Relaxed structures from a DFT study of interstitial S inside the layer in free-standing monolayer 1T-HfS2

They can include metastable forms and reference structures, such as a clean host or a free molecule. Learned potentials proposed many of the starting structures, and made any amorphous part.

A slab (Hf36S73, charge -1, net moment 1 μB), relaxed in rev-vdW-DF2:
109
Lattice="21.7761 0 0 -10.888 18.8586 0 0 0 19" pbc="T T F"
S 9.073 18.604 7.472
S 19.961 1.781 7.883
S 1.862 1.136 8.179
S 16.285 1.136 8.178
S 7.174 16.473 8.243
S 10.973 16.473 8.243
S 5.47 1.064 8.328
S 12.677 1.064 8.328
S 9.073 1.052 8.385
S 7.265 4.227 8.422
S 10.882 4.227 8.422
S 3.634 4.269 8.405
S 14.512 4.269 8.405
S -7.238 16.696 8.363
S -3.621 16.731 8.429
S -0.009 16.731 8.429
S 3.609 16.696 8.363
S -0.034 4.349 8.477
S 18.181 4.349 8.477
S 9.073 7.347 8.514
S 5.436 7.357 8.531
S 12.711 7.357 8.531
S 5.422 13.52 8.498
S 9.073 13.491 8.457
S 12.725 13.52 8.498
S -5.435 13.568 8.53
S -1.815 13.58 8.544
S 1.806 13.568 8.53
S -1.815 7.393 8.618
S 1.801 7.38 8.571
S 16.345 7.38 8.571
S 7.252 10.437 8.553
S 10.895 10.437 8.553
S -3.622 10.469 8.62
S -0.007 10.469 8.62
S 3.615 10.45 8.587
S 14.531 10.45 8.587
Hf 7.336 18.857 9.333
Hf 10.811 18.857 9.333
Hf -7.296 18.851 9.706
Hf 3.667 18.851 9.706
Hf 7.247 0.003 9.826
Hf 10.9 0.003 9.827
Hf 5.424 3.13 9.817
Hf 9.073 3.134 9.847
Hf 12.723 3.131 9.817
Hf 1.786 3.157 9.773
Hf 16.361 3.157 9.773
Hf 9.073 15.663 9.772
Hf 7.257 6.27 9.94
Hf 10.89 6.271 9.94
Hf -9.079 15.725 9.869
Hf -5.45 15.721 9.888
Hf -1.815 15.725 9.921
Hf 1.82 15.721 9.888
Hf 5.448 15.725 9.869
Hf -1.814 3.262 10.026
Hf -3.651 6.333 10.03
Hf 0.022 6.333 10.03
Hf 3.631 6.282 9.972
Hf 14.515 6.282 9.972
Hf 5.444 9.419 10.025
Hf 9.073 9.416 10.01
Hf 12.703 9.419 10.025
Hf -3.631 12.584 10.032
Hf 0.002 12.584 10.032
Hf 3.638 12.581 10.003
Hf 7.25 12.553 9.97
Hf 10.897 12.554 9.97
Hf 14.508 12.581 10.003
Hf -5.453 9.45 10.071
Hf -1.815 9.45 10.098
Hf 1.824 9.45 10.071
S 9.073 17.923 10.929
S 0.004 1.947 11.097
S 18.143 1.947 11.096
S -9.211 17.907 11.065
S 5.581 17.907 11.065
S 3.591 2.057 11.206
S 14.556 2.057 11.206
S -5.506 17.863 11.248
S 1.877 17.863 11.249
S 7.24 2.086 11.279
S 10.906 2.086 11.279
S 7.291 14.717 11.324
S 10.856 14.716 11.325
S -1.815 17.858 11.307
S 1.831 5.153 11.378
S 5.447 5.173 11.363
S 9.073 5.186 11.361
S 12.7 5.173 11.363
S 16.316 5.153 11.378
S 7.264 8.335 11.443
S 10.883 8.335 11.443
S 9.073 11.521 11.439
S -7.266 14.712 11.369
S -3.642 14.733 11.397
S 0.013 14.733 11.397
S 3.636 14.712 11.369
S -1.815 5.235 11.505
S 3.644 8.344 11.476
S 14.502 8.344 11.476
S -3.641 8.386 11.528
S 0.011 8.386 11.528
S -5.451 11.549 11.495
S 1.821 11.549 11.495
S 5.455 11.527 11.458
S 12.691 11.527 11.458
S -1.815 11.572 11.509

A slab (Hf36S73, charge -2), relaxed in rev-vdW-DF2:
109
Lattice="21.7761 0 0 -10.888 18.8586 0 0 0 19" pbc="T T F"
S 9.073 17.813 7.404
S 19.96 1.612 8.088
S 6.769 16.483 8.089
S 11.374 16.483 8.087
S 1.953 1.129 8.172
S 16.19 1.13 8.174
S 9.072 13.459 8.172
S 5.505 1.041 8.417
S 12.638 1.042 8.419
S 3.653 4.25 8.415
S 7.271 4.199 8.439
S 10.874 4.199 8.441
S 14.49 4.249 8.419
S 9.072 7.32 8.439
S 7.22 10.427 8.416
S 10.924 10.427 8.417
S 9.072 1.027 8.488
S 0 4.331 8.456
S 18.142 4.331 8.458
S 5.424 7.346 8.485
S 12.72 7.345 8.488
S 12.821 13.549 8.457
S 5.323 13.55 8.457
S -7.139 16.697 8.457
S 3.506 16.697 8.458
S -1.817 7.403 8.611
S 1.8 7.387 8.569
S 16.343 7.387 8.572
S 3.576 10.463 8.569
S 14.568 10.462 8.572
S -5.387 13.587 8.611
S 1.754 13.588 8.611
S -3.592 16.727 8.571
S -0.041 16.727 8.572
S -3.609 10.491 8.675
S -0.025 10.492 8.674
S -1.816 13.595 8.675
Hf 9.072 15.849 9.081
Hf 7.371 18.794 9.081
Hf 10.772 18.794 9.081
Hf 1.768 3.122 9.776
Hf 16.376 3.122 9.78
Hf 7.253 12.624 9.777
Hf 10.891 12.624 9.778
Hf -7.302 18.831 9.779
Hf 3.669 18.83 9.78
Hf 5.418 3.13 9.854
Hf 9.072 3.143 9.897
Hf 12.726 3.13 9.858
Hf 3.623 6.276 9.949
Hf 7.255 6.288 9.895
Hf 10.888 6.288 9.897
Hf 5.45 9.44 9.949
Hf 9.072 9.458 9.855
Hf 7.245 0.003 9.951
Hf 10.898 0.003 9.953
Hf -1.816 3.146 9.986
Hf 0.001 6.281 10.007
Hf 14.52 6.276 9.953
Hf 18.143 6.281 10.009
Hf 12.694 9.44 9.952
Hf 3.634 12.574 10.008
Hf 14.509 12.575 10.009
Hf -9.074 15.716 9.985
Hf -5.45 15.721 10.009
Hf 1.816 15.722 10.01
Hf 5.44 15.715 9.986
Hf -1.816 9.427 10.14
Hf 1.815 9.429 10.082
Hf 16.328 9.429 10.085
Hf -3.633 12.574 10.14
Hf 0.001 12.575 10.14
Hf -1.817 15.719 10.085
S 9.072 17.812 10.719
S 0.011 1.882 11.055
S 18.134 1.882 11.056
S 7.448 14.766 11.056
S 10.695 14.766 11.056
S -9.255 17.929 11.056
S 5.623 17.929 11.057
S 3.591 2.076 11.245
S 14.552 2.075 11.249
S 9.071 11.568 11.246
S 7.24 2.127 11.352
S 10.902 2.126 11.354
S -1.816 5.244 11.449
S 1.835 5.152 11.366
S 5.46 5.211 11.351
S 9.071 5.24 11.351
S 12.683 5.211 11.354
S 16.309 5.152 11.369
S 3.68 8.352 11.443
S 7.29 8.382 11.351
S 10.852 8.382 11.353
S 14.463 8.352 11.447
S 5.529 11.55 11.366
S 12.614 11.551 11.368
S -7.257 14.667 11.45
S 3.624 14.666 11.45
S -5.511 17.875 11.368
S -1.817 17.873 11.446
S 1.878 17.875 11.369
S -3.656 8.355 11.534
S 0.025 8.355 11.533
S -5.483 11.517 11.534
S 1.85 11.517 11.533
S -3.642 14.705 11.534
S 0.009 14.705 11.534
S -1.816 11.526 11.596
